Relaxed structures from a DFT study of these cases:
- the reaction C4H12NSi* + H2 → C4H13NSi + H* at a full inhibitor layer of bis(dimethylamino)dimethylsilane (bound by SiMe2(NMe2)2 + H* → SiC4H12N* + C2H7N; 0.7 per nm²) on methylated amorphous SiO2 (a model of SiOCH), with 2.8 Si-CH3 and 1.4 OH per nm²
- H2 adsorbed on a full inhibitor layer of bis(dimethylamino)dimethylsilane (bound by SiMe2(NMe2)2 + H* → SiC4H12N* + C2H7N; 0.7 per nm²) on methylated amorphous SiO2 (a model of SiOCH), with 2.8 Si-CH3 and 1.4 OH per nm²

They can include metastable forms and reference structures, such as a clean host or a free molecule. Learned potentials proposed many of the starting structures, and made any amorphous part.

A slab (C8H31NO56Si30), relaxed in r2SCAN+rVV10 with the first 34 atoms held:
126
Lattice="12.0481 0 0 -0.1842 12.0409 0 0 0 30" pbc="T T F"
H 6.495 8.504 6
H 1.397 2.37 6.221
H 5.891 4.253 6.189
H 11.44 11.547 6.235
O 0.269 11.591 6.618
O 0.771 2.226 6.933
O 8.161 3.645 7.092
H 10.633 4.226 7.212
Si 6.606 3.958 7.436
Si 6.571 8.685 7.449
Si 0.771 0.764 7.654
O 7.192 10.182 7.744
H 2.94 4.14 7.884
Si 9.444 3.98 8.027
O 5.941 2.668 8.148
O 7.549 7.546 8.092
O 5.076 8.57 8.086
O 2.237 0.405 8.21
O 6.488 5.182 8.481
O 9.145 0.083 8.704
O 11.695 0.874 8.784
O 9.067 5.368 8.81
O 3.884 10.753 8.875
O 9.703 2.679 8.951
Si 7.654 6.183 8.968
Si 7.948 10.878 9.001
Si 3.326 0.06 9.346
Si 10.2 1.178 9.301
Si 4.285 9.267 9.312
O 8.806 9.659 9.647
O 2.968 8.441 9.835
O 6.863 11.426 10.101
O 5.329 9.28 10.562
O 2.308 11.819 10.685
Si 3.013 4.3 9.33
O 3.011 5.895 9.467
O 4.473 1.164 9.662
Si 5.365 2.516 9.669
O 4.381 3.746 9.989
O 1.798 3.604 10.15
O 7.306 6.466 10.516
Si 2.85 7.024 10.581
O 6.535 2.633 10.807
O 10.324 1.087 10.904
Si 9.206 9.485 11.214
O 1.409 6.787 11.294
O 11.727 3.259 11.543
O 10.681 10.035 11.488
O 4.137 7.031 11.581
Si 1.299 3.314 11.665
O 9.019 7.972 11.72
Si 7.094 11.468 11.713
Si 10.466 2.332 11.929
O 9.039 3.157 11.873
Si 4.967 8.402 11.918
Si 7.576 2.415 12.034
Si 7.673 7.096 11.951
Si 2.011 0.293 12.135
O 7.93 0.851 12.056
O 8.18 10.357 12.097
O 1.972 1.929 12.207
O 0.321 11.834 12.341
O 6.408 7.969 12.517
O 1.686 4.569 12.649
O 5.866 11.264 12.742
Si 1.159 6.117 12.757
Si 11.439 10.609 12.795
O 3.969 9.247 12.864
O 7.999 5.966 13.033
O 0.277 9.352 13.288
O 2.753 11.619 13.256
O 10.76 1.817 13.417
O 11.699 6.12 13.364
O 7.063 2.756 13.536
H 9.214 3.891 13.743
O 1.932 7.165 13.747
O 10.415 11.242 13.9
Si 3.352 10.279 13.958
Si 1.138 8.476 14.347
Si 5.969 11.24 14.405
Si 10.316 0.704 14.505
O 9.165 4.282 14.625
Si 8.498 5.775 14.573
H 7.071 9.115 14.711
H 8.287 10.385 14.719
O 8.757 0.992 14.809
O 6.207 0.724 14.929
Si 7.369 1.855 14.901
Si 11.296 6.484 14.939
O 2.266 9.495 14.884
O 4.542 10.691 14.945
H 2.902 1.903 14.991
O 9.705 6.814 14.953
C 7.283 10.13 15.049
H 1.193 2.352 15.065
H 6.228 5.461 15.431
O 0.062 7.853 15.384
C 2.05 2.043 15.666
C 7.097 6.05 15.727
H 6.813 7.104 15.703
O 11.157 0.924 15.838
H 11.393 4.178 15.79
H 0.857 5.061 16.09
C 11.815 5.139 16.081
H 7.254 10.141 16.141
N 1.761 0.802 16.367
H 2.302 2.868 16.352
H 3.793 0.312 16.539
C 7.239 2.758 16.491
H 6.328 3.355 16.539
H 8.097 3.394 16.688
H 7.355 5.8 16.757
H 0.043 10.145 16.8
Si 0.185 0.573 17.029
H 11.494 5.366 17.101
C 2.899 0.364 17.164
H 7.176 2 17.276
C 11.826 10.858 17.582
H 2.538 11.406 17.567
H 10.778 10.689 17.843
H 3.118 1.047 18.003
H 11.967 2.796 18.07
C 11.85 1.764 18.41
H 0.373 10.623 18.467
H 10.826 1.647 18.771
H 0.474 1.615 19.259

A slab (C8H33NO56Si30), relaxed in r2SCAN+rVV10 with the first 34 atoms held:
128
Lattice="12.0481 0 0 -0.1842 12.0409 0 0 0 30" pbc="T T F"
H 6.495 8.504 6
H 1.397 2.37 6.221
H 5.891 4.253 6.189
H 11.44 11.547 6.235
O 0.269 11.591 6.618
O 0.771 2.226 6.933
O 8.161 3.645 7.092
H 10.633 4.226 7.212
Si 6.606 3.958 7.436
Si 6.571 8.685 7.449
Si 0.771 0.764 7.654
O 7.192 10.182 7.744
H 2.94 4.14 7.884
Si 9.444 3.98 8.027
O 5.941 2.668 8.148
O 7.549 7.546 8.092
O 5.076 8.57 8.086
O 2.237 0.405 8.21
O 6.488 5.182 8.481
O 9.145 0.083 8.704
O 11.695 0.874 8.784
O 9.067 5.368 8.81
O 3.884 10.753 8.875
O 9.703 2.679 8.951
Si 7.654 6.183 8.968
Si 7.948 10.878 9.001
Si 3.326 0.06 9.346
Si 10.2 1.178 9.301
Si 4.285 9.267 9.312
O 8.806 9.659 9.647
O 2.968 8.441 9.835
O 6.863 11.426 10.101
O 5.329 9.28 10.562
O 2.308 11.819 10.685
Si 3.014 4.301 9.33
O 3.011 5.895 9.468
O 4.473 1.164 9.662
Si 5.366 2.515 9.669
O 4.381 3.745 9.99
O 1.798 3.607 10.15
O 7.304 6.467 10.515
Si 2.849 7.024 10.582
O 6.536 2.63 10.809
O 10.326 1.089 10.904
Si 9.206 9.484 11.213
O 1.41 6.789 11.298
O 11.728 3.261 11.547
O 10.683 10.035 11.483
O 4.136 7.031 11.583
Si 1.3 3.316 11.666
O 9.02 7.97 11.72
Si 7.096 11.467 11.713
Si 10.468 2.332 11.931
O 9.041 3.156 11.876
Si 7.672 7.097 11.949
Si 4.966 8.403 11.918
Si 7.578 2.412 12.036
Si 2.014 0.295 12.136
O 7.935 0.848 12.057
O 8.181 10.354 12.097
O 1.975 1.93 12.204
O 0.324 11.836 12.344
O 6.408 7.97 12.517
O 1.689 4.57 12.652
O 5.868 11.264 12.743
Si 1.161 6.118 12.762
Si 11.44 10.608 12.789
O 3.968 9.249 12.862
O 7.993 5.965 13.031
O 0.282 9.352 13.278
O 2.759 11.625 13.255
O 10.764 1.816 13.419
O 11.703 6.12 13.371
O 7.066 2.75 13.538
H 9.21 3.898 13.748
O 1.934 7.168 13.75
O 10.413 11.238 13.893
Si 3.356 10.283 13.956
Si 1.139 8.481 14.344
Si 5.975 11.233 14.406
Si 10.324 0.698 14.507
O 9.161 4.29 14.63
Si 8.494 5.783 14.572
H 7.091 9.11 14.659
H 8.293 10.389 14.745
O 8.769 0.998 14.822
O 6.221 0.715 14.935
Si 7.374 1.854 14.906
H 2.834 2.125 14.882
Si 11.29 6.498 14.941
O 9.7 6.829 14.941
O 2.265 9.503 14.882
O 4.546 10.689 14.945
H 1.108 2.487 15.012
C 7.284 10.114 15.04
H 6.224 5.48 15.434
O 0.057 7.868 15.38
C 1.999 2.217 15.584
C 7.096 6.066 15.728
H 6.816 7.121 15.703
O 11.169 0.899 15.84
H 11.365 4.204 15.825
H 0.83 5.083 16.132
C 11.789 5.167 16.107
H 7.228 10.086 16.13
N 1.796 0.957 16.28
H 2.231 3.048 16.27
H 3.854 0.569 16.357
C 7.229 2.77 16.488
H 6.33 3.387 16.507
H 8.095 3.39 16.7
H 7.355 5.817 16.758
H 0.433 10.23 16.846
Si 0.26 0.637 16.996
C 2.986 0.561 17.02
H 11.455 5.412 17.118
H 7.128 2.022 17.277
H 2.694 11.588 17.407
H 8.869 0.048 17.497
C 0.013 10.918 17.581
H 11.024 10.624 17.762
H 3.205 1.237 17.863
H 11.891 2.849 18.016
H 8.454 11.782 18.133
C 11.885 1.818 18.376
H 0.559 10.782 18.517
H 10.895 1.615 18.789
H 0.561 1.746 19.192

A slab (C8H33NO56Si30), relaxed in r2SCAN+rVV10 with the first 34 atoms held:
128
Lattice="12.0481 0 0 -0.1842 12.0409 0 0 0 30" pbc="T T F"
H 6.495 8.504 6
H 1.397 2.37 6.221
H 5.891 4.253 6.189
H 11.44 11.547 6.235
O 0.269 11.591 6.618
O 0.771 2.226 6.933
O 8.161 3.645 7.092
H 10.633 4.226 7.212
Si 6.606 3.958 7.436
Si 6.571 8.685 7.449
Si 0.771 0.764 7.654
O 7.192 10.182 7.744
H 2.94 4.14 7.884
Si 9.444 3.98 8.027
O 5.941 2.668 8.148
O 7.549 7.546 8.092
O 5.076 8.57 8.086
O 2.237 0.405 8.21
O 6.488 5.182 8.481
O 9.145 0.083 8.704
O 11.695 0.874 8.784
O 9.067 5.368 8.81
O 3.884 10.753 8.875
O 9.703 2.679 8.951
Si 7.654 6.183 8.968
Si 7.948 10.878 9.001
Si 3.326 0.06 9.346
Si 10.2 1.178 9.301
Si 4.285 9.267 9.312
O 8.806 9.659 9.647
O 2.968 8.441 9.835
O 6.863 11.426 10.101
O 5.329 9.28 10.562
O 2.308 11.819 10.685
Si 3.017 4.301 9.331
O 3.013 5.895 9.47
O 4.473 1.164 9.662
Si 5.367 2.515 9.67
O 4.384 3.746 9.99
O 1.802 3.603 10.15
O 7.301 6.467 10.514
Si 2.847 7.025 10.583
O 6.537 2.629 10.81
O 10.325 1.087 10.904
Si 9.201 9.483 11.214
O 1.405 6.789 11.294
O 11.729 3.259 11.54
O 10.678 10.031 11.486
O 4.132 7.035 11.587
Si 1.3 3.315 11.665
O 9.017 7.968 11.718
Si 7.093 11.47 11.715
Si 10.469 2.331 11.93
O 9.043 3.156 11.874
Si 7.671 7.094 11.948
Si 4.968 8.403 11.918
Si 7.58 2.413 12.037
Si 2.003 0.295 12.13
O 7.937 0.848 12.057
O 8.172 10.35 12.097
O 1.972 1.929 12.207
O 0.31 11.842 12.331
O 6.408 7.968 12.517
O 1.682 4.571 12.649
O 5.863 11.278 12.745
Si 1.153 6.118 12.758
Si 11.434 10.612 12.789
O 3.98 9.256 12.866
O 7.991 5.958 13.026
O 0.288 9.367 13.281
O 2.731 11.616 13.261
O 10.769 1.82 13.42
O 11.693 6.118 13.365
O 7.074 2.757 13.539
H 9.214 3.898 13.744
O 1.923 7.167 13.746
O 10.404 11.243 13.888
Si 3.353 10.281 13.958
Si 1.135 8.484 14.344
Si 5.963 11.254 14.411
Si 10.325 0.703 14.507
O 9.168 4.292 14.626
Si 8.49 5.78 14.567
H 7.061 9.121 14.684
H 8.274 10.392 14.743
O 8.772 1.004 14.824
O 6.221 0.734 14.939
Si 7.381 1.864 14.909
Si 11.28 6.501 14.933
O 9.69 6.831 14.935
O 2.279 9.481 14.881
O 4.527 10.723 14.949
C 7.265 10.129 15.049
H 2.334 1.422 15.054
H 1.254 2.815 15.097
H 6.219 5.471 15.424
O 0.048 7.869 15.374
C 1.754 2.068 15.716
C 7.088 6.06 15.72
H 6.805 7.114 15.689
O 11.168 0.877 15.848
H 11.342 4.217 15.836
H 0.816 5.083 16.136
C 11.777 5.177 16.108
H 7.216 10.118 16.14
H 2.458 2.598 16.362
C 7.247 2.778 16.494
H 6.348 3.393 16.525
Si 0.512 1.098 16.704
H 8.114 3.4 16.7
H 7.343 5.815 16.751
H 3.166 0.138 17.006
N 0.966 11.575 17.027
H 11.445 5.435 17.117
H 11.144 10.633 17.188
H 7.159 2.026 17.281
H 2.723 10.461 17.282
H 0.485 9.568 17.398
C 2.334 11.458 17.506
H 9.071 0.11 17.595
C 0.098 10.568 17.614
H 11.593 2.972 18.024
C -0.009 2.001 18.248
H 8.564 11.825 18.18
H 2.416 11.614 18.594
H 0.016 10.663 18.709
H 11.301 1.415 18.801
H 0.845 2.17 18.908

A slab (C8H31NO56Si30), relaxed in r2SCAN+rVV10 with the first 34 atoms held:
126
Lattice="12.0481 0 0 -0.1842 12.0409 0 0 0 30" pbc="T T F"
H 6.495 8.504 6
H 1.397 2.37 6.221
H 5.891 4.253 6.189
H 11.44 11.547 6.235
O 0.269 11.591 6.618
O 0.771 2.226 6.933
O 8.161 3.645 7.092
H 10.633 4.226 7.212
Si 6.606 3.958 7.436
Si 6.571 8.685 7.449
Si 0.771 0.764 7.654
O 7.192 10.182 7.744
H 2.94 4.14 7.884
Si 9.444 3.98 8.027
O 5.941 2.668 8.148
O 7.549 7.546 8.092
O 5.076 8.57 8.086
O 2.237 0.405 8.21
O 6.488 5.182 8.481
O 9.145 0.083 8.704
O 11.695 0.874 8.784
O 9.067 5.368 8.81
O 3.884 10.753 8.875
O 9.703 2.679 8.951
Si 7.654 6.183 8.968
Si 7.948 10.878 9.001
Si 3.326 0.06 9.346
Si 10.2 1.178 9.301
Si 4.285 9.267 9.312
O 8.806 9.659 9.647
O 2.968 8.441 9.835
O 6.863 11.426 10.101
O 5.329 9.28 10.562
O 2.308 11.819 10.685
Si 3.016 4.3 9.331
O 3.012 5.895 9.471
O 4.473 1.164 9.663
Si 5.367 2.515 9.67
O 4.383 3.746 9.989
O 1.801 3.604 10.151
O 7.302 6.467 10.514
Si 2.847 7.025 10.583
O 6.536 2.631 10.811
O 10.325 1.086 10.904
Si 9.202 9.483 11.213
O 1.406 6.79 11.295
O 11.728 3.258 11.542
O 10.679 10.031 11.482
O 4.133 7.035 11.587
Si 1.299 3.316 11.665
O 9.017 7.969 11.719
Si 7.093 11.469 11.714
Si 10.469 2.33 11.931
O 9.044 3.155 11.874
Si 7.671 7.095 11.949
Si 4.968 8.404 11.918
Si 7.58 2.414 12.037
Si 2.004 0.296 12.13
O 7.935 0.849 12.056
O 8.174 10.352 12.097
O 1.972 1.93 12.208
O 0.312 11.841 12.332
O 6.408 7.969 12.518
O 1.681 4.572 12.649
O 5.864 11.275 12.746
Si 1.153 6.119 12.758
Si 11.436 10.611 12.786
O 3.979 9.255 12.866
O 7.991 5.959 13.027
O 0.29 9.363 13.273
O 2.734 11.618 13.261
O 10.768 1.816 13.42
O 11.692 6.121 13.365
O 7.076 2.758 13.54
H 9.219 3.896 13.74
O 1.924 7.167 13.748
O 10.406 11.239 13.886
Si 3.353 10.282 13.957
Si 1.135 8.485 14.342
Si 5.962 11.254 14.411
Si 10.325 0.697 14.507
O 9.176 4.292 14.621
Si 8.493 5.777 14.566
H 7.048 9.118 14.721
H 8.271 10.381 14.715
O 8.77 0.996 14.817
O 6.218 0.735 14.937
Si 7.384 1.86 14.907
Si 11.281 6.503 14.933
O 9.691 6.831 14.938
O 2.277 9.485 14.879
O 4.527 10.722 14.95
H 2.341 1.392 15.093
H 1.27 2.793 15.121
C 7.268 10.134 15.052
H 6.228 5.445 15.431
O 0.047 7.873 15.372
C 1.76 2.045 15.748
C 7.09 6.046 15.722
H 6.794 7.096 15.686
O 11.168 0.872 15.847
H 11.347 4.22 15.837
H 0.824 5.085 16.126
C 11.784 5.18 16.106
H 7.245 10.151 16.144
H 2.462 2.573 16.398
C 7.263 2.765 16.498
H 6.348 3.356 16.554
Si 0.497 1.092 16.724
H 8.117 3.408 16.688
H 7.351 5.81 16.754
H 3.141 0.099 17.027
H 11.46 5.439 17.118
N 0.933 11.568 17.073
H 7.213 2.007 17.283
H 2.677 10.42 17.27
H 11.082 10.701 17.298
H 0.38 9.566 17.386
C 2.306 11.418 17.522
C 0.054 10.573 17.663
H 11.564 2.984 18.006
C 11.999 2.013 18.249
H 2.408 11.549 18.611
H 11.245 1.436 18.791
H 0.038 10.627 18.764
H 0.791 2.182 18.927

A slab (C4H20O56Si29), relaxed in r2SCAN+rVV10 with the first 34 atoms held:
109
Lattice="12.0481 0 0 -0.1842 12.0409 0 0 0 30" pbc="T T F"
H 6.495 8.504 6
H 1.397 2.37 6.221
H 5.891 4.253 6.189
H 11.44 11.547 6.235
O 0.269 11.591 6.618
O 0.771 2.226 6.933
O 8.161 3.645 7.092
H 10.633 4.226 7.212
Si 6.606 3.958 7.436
Si 6.571 8.685 7.449
Si 0.771 0.764 7.654
O 7.192 10.182 7.744
H 2.94 4.14 7.884
Si 9.444 3.98 8.027
O 5.941 2.668 8.148
O 7.549 7.546 8.092
O 5.076 8.57 8.086
O 2.237 0.405 8.21
O 6.488 5.182 8.481
O 9.145 0.083 8.704
O 11.695 0.874 8.784
O 9.067 5.368 8.81
O 3.884 10.753 8.875
O 9.703 2.679 8.951
Si 7.654 6.183 8.968
Si 7.948 10.878 9.001
Si 3.326 0.06 9.346
Si 10.2 1.178 9.301
Si 4.285 9.267 9.312
O 8.806 9.659 9.647
O 2.968 8.441 9.835
O 6.863 11.426 10.101
O 5.329 9.28 10.562
O 2.308 11.819 10.685
Si 3.014 4.297 9.332
O 3.009 5.892 9.471
O 4.473 1.164 9.663
Si 5.367 2.515 9.67
O 4.383 3.745 9.99
O 1.801 3.596 10.151
O 7.306 6.466 10.516
Si 2.849 7.024 10.581
O 6.538 2.63 10.808
O 10.323 1.084 10.903
Si 9.202 9.482 11.212
O 1.408 6.793 11.293
O 11.728 3.253 11.549
O 10.682 10.028 11.474
O 4.137 7.033 11.582
Si 1.299 3.314 11.668
O 9.018 7.97 11.72
Si 7.092 11.467 11.715
Si 10.468 2.325 11.933
O 9.043 3.151 11.877
Si 4.968 8.402 11.918
Si 7.577 2.414 12.038
Si 7.673 7.093 11.952
Si 2.008 0.295 12.132
O 7.929 0.848 12.063
O 8.182 10.357 12.097
O 1.97 1.928 12.217
O 0.317 11.832 12.333
O 6.409 7.968 12.517
O 1.687 4.574 12.644
O 5.863 11.261 12.744
Si 1.159 6.121 12.756
Si 11.44 10.6 12.778
O 3.972 9.249 12.866
O 7.999 5.964 13.034
O 0.283 9.351 13.276
O 2.734 11.619 13.265
O 10.764 1.799 13.419
O 11.699 6.127 13.358
O 7.068 2.763 13.537
H 9.214 3.892 13.736
O 1.934 7.168 13.747
O 10.42 11.229 13.891
Si 3.353 10.279 13.957
Si 1.135 8.476 14.345
Si 5.963 11.248 14.411
Si 10.307 0.686 14.504
O 9.169 4.278 14.621
Si 8.5 5.77 14.574
H 7.047 9.114 14.73
H 8.273 10.373 14.713
O 8.766 1.009 14.828
O 6.216 0.732 14.923
Si 7.371 1.867 14.907
Si 11.298 6.481 14.938
O 2.258 9.504 14.881
O 4.529 10.713 14.949
O 9.708 6.809 14.954
C 7.271 10.132 15.055
H 6.229 5.46 15.429
O 0.056 7.858 15.379
C 7.099 6.047 15.727
H 6.817 7.102 15.704
H 11.442 4.166 15.756
O 11.119 0.867 15.892
H 11.967 0.433 15.991
H 0.879 5.084 16.083
C 11.835 5.133 16.066
H 7.253 10.156 16.147
C 7.24 2.768 16.497
H 6.33 3.365 16.548
H 8.099 3.402 16.694
H 7.354 5.796 16.757
H 11.502 5.331 17.087
H 7.179 2.008 17.28

A slab (C4H20O56Si29), relaxed in r2SCAN+rVV10 with the first 34 atoms held:
109
Lattice="12.0481 0 0 -0.1842 12.0409 0 0 0 30" pbc="T T F"
H 6.495 8.504 6
H 1.397 2.37 6.221
H 5.891 4.253 6.189
H 11.44 11.547 6.236
O 0.269 11.59 6.618
O 0.771 2.226 6.933
O 8.161 3.645 7.092
H 10.634 4.226 7.212
Si 6.606 3.958 7.436
Si 6.571 8.685 7.449
Si 0.771 0.764 7.654
O 7.192 10.182 7.744
H 2.94 4.14 7.884
Si 9.444 3.98 8.027
O 5.941 2.668 8.148
O 7.549 7.546 8.092
O 5.076 8.57 8.086
O 2.237 0.405 8.21
O 6.488 5.182 8.481
O 9.145 0.083 8.704
O 11.695 0.874 8.784
O 9.067 5.368 8.81
O 3.884 10.753 8.875
O 9.703 2.679 8.951
Si 7.654 6.183 8.968
Si 7.948 10.878 9.001
Si 3.326 0.06 9.347
Si 10.2 1.178 9.301
Si 4.285 9.267 9.312
O 8.806 9.659 9.647
O 2.968 8.441 9.835
O 6.863 11.426 10.101
O 5.329 9.28 10.562
O 2.308 11.819 10.685
Si 3.015 4.298 9.331
O 3.013 5.892 9.469
O 4.473 1.163 9.662
Si 5.366 2.514 9.669
O 4.383 3.744 9.991
O 1.801 3.599 10.151
O 7.307 6.463 10.516
Si 2.851 7.024 10.58
O 6.536 2.625 10.808
O 10.323 1.087 10.904
Si 9.205 9.48 11.212
O 1.408 6.792 11.288
O 11.727 3.259 11.544
O 10.684 10.024 11.477
O 4.136 7.032 11.582
Si 1.299 3.314 11.667
O 9.019 7.967 11.72
Si 7.093 11.466 11.714
Si 10.465 2.333 11.927
O 9.039 3.156 11.868
Si 4.968 8.402 11.919
Si 7.578 2.412 12.035
Si 7.674 7.091 11.952
Si 2.006 0.293 12.134
O 7.932 0.846 12.069
O 8.18 10.353 12.095
O 1.966 1.928 12.214
O 0.315 11.831 12.334
O 6.409 7.965 12.517
O 1.684 4.575 12.645
O 5.863 11.261 12.741
Si 1.157 6.123 12.751
Si 11.435 10.603 12.783
O 3.976 9.248 12.869
O 8.002 5.962 13.035
O 0.271 9.352 13.291
O 2.738 11.615 13.259
O 10.752 1.818 13.418
O 11.694 6.128 13.351
O 7.072 2.764 13.536
O 1.928 7.17 13.743
H 9.205 3.884 13.751
O 10.393 11.236 13.872
Si 3.353 10.279 13.96
Si 1.134 8.479 14.352
Si 5.964 11.243 14.407
Si 10.316 0.686 14.492
O 9.163 4.277 14.633
Si 8.497 5.773 14.576
H 7.06 9.114 14.714
H 8.279 10.379 14.715
O 6.226 0.726 14.921
O 8.78 1.031 14.856
Si 7.37 1.869 14.906
Si 11.3 6.482 14.93
O 2.265 9.497 14.883
O 4.532 10.712 14.949
O 9.709 6.805 14.959
C 7.276 10.129 15.048
H 6.222 5.478 15.432
O 0.061 7.848 15.386
H 11.443 4.161 15.69
C 7.097 6.058 15.728
H 6.824 7.115 15.703
O 11.256 0.749 15.808
C 11.834 5.115 16.042
H 0.877 5.065 16.069
H 7.252 10.144 16.141
H 11.181 1.517 16.377
C 7.205 2.778 16.49
H 6.285 3.362 16.518
H 8.047 3.43 16.699
H 7.351 5.808 16.758
H 11.485 5.286 17.063
H 7.135 2.024 17.279
